Relaxed crystal structures

Ti5In4Al (P4/mmm), relaxed in PBEsol:
{"group": "P4/mmm", "cell": {"a": 2.928, "c": 20.876}, "sites": [["Ti", "1a", 0, 0, 0], ["Ti", "2g", 0, 0, 0.2033], ["Ti", "2g", 0, 0, 0.4102], ["In", "2h", 0.5, 0.5, 0.1017], ["In", "2h", 0.5, 0.5, 0.3059], ["Al", "1d", 0.5, 0.5, 0.5]]}

Ti5In4Ga (P4/mmm), relaxed in r2SCAN:
{"group": "P4/mmm", "cell": {"a": 2.944, "c": 21.255}, "sites": [["Ti", "1a", 0, 0, 0], ["Ti", "2g", 0, 0, 0.2063], ["Ti", "2g", 0, 0, 0.4142], ["In", "2h", 0.5, 0.5, 0.1031], ["In", "2h", 0.5, 0.5, 0.3101], ["Ga", "1d", 0.5, 0.5, 0.5]]}

Ti3C2H (R3m), relaxed in r2SCAN:
{"group": "R3m", "cell": {"a": 3.086, "c": 22.35}, "sites": [["Ti", "3a", 0, 0, 0], ["Ti", "3a", 0, 0, 0.7728], ["Ti", "3a", 0, 0, 0.2266], ["C", "3a", 0, 0, 0.3895], ["C", "3a", 0, 0, 0.6078], ["H", "3a", 0, 0, 0.1437]]}

Ti3Be2Si3 (Cmcm), relaxed in r2SCAN:
{"group": "Cmcm", "cell": {"a": 3.6, "b": 9.163, "c": 12.537}, "sites": [["Ti", "4c", 0, 0.1462, 0.25], ["Ti", "8f", 0, 0.4344, 0.1115], ["Be", "8f", 0, 0.2808, 0.6108], ["Si", "4c", 0, 0.8635, 0.25], ["Si", "8f", 0, 0.1233, 0.0414]]}
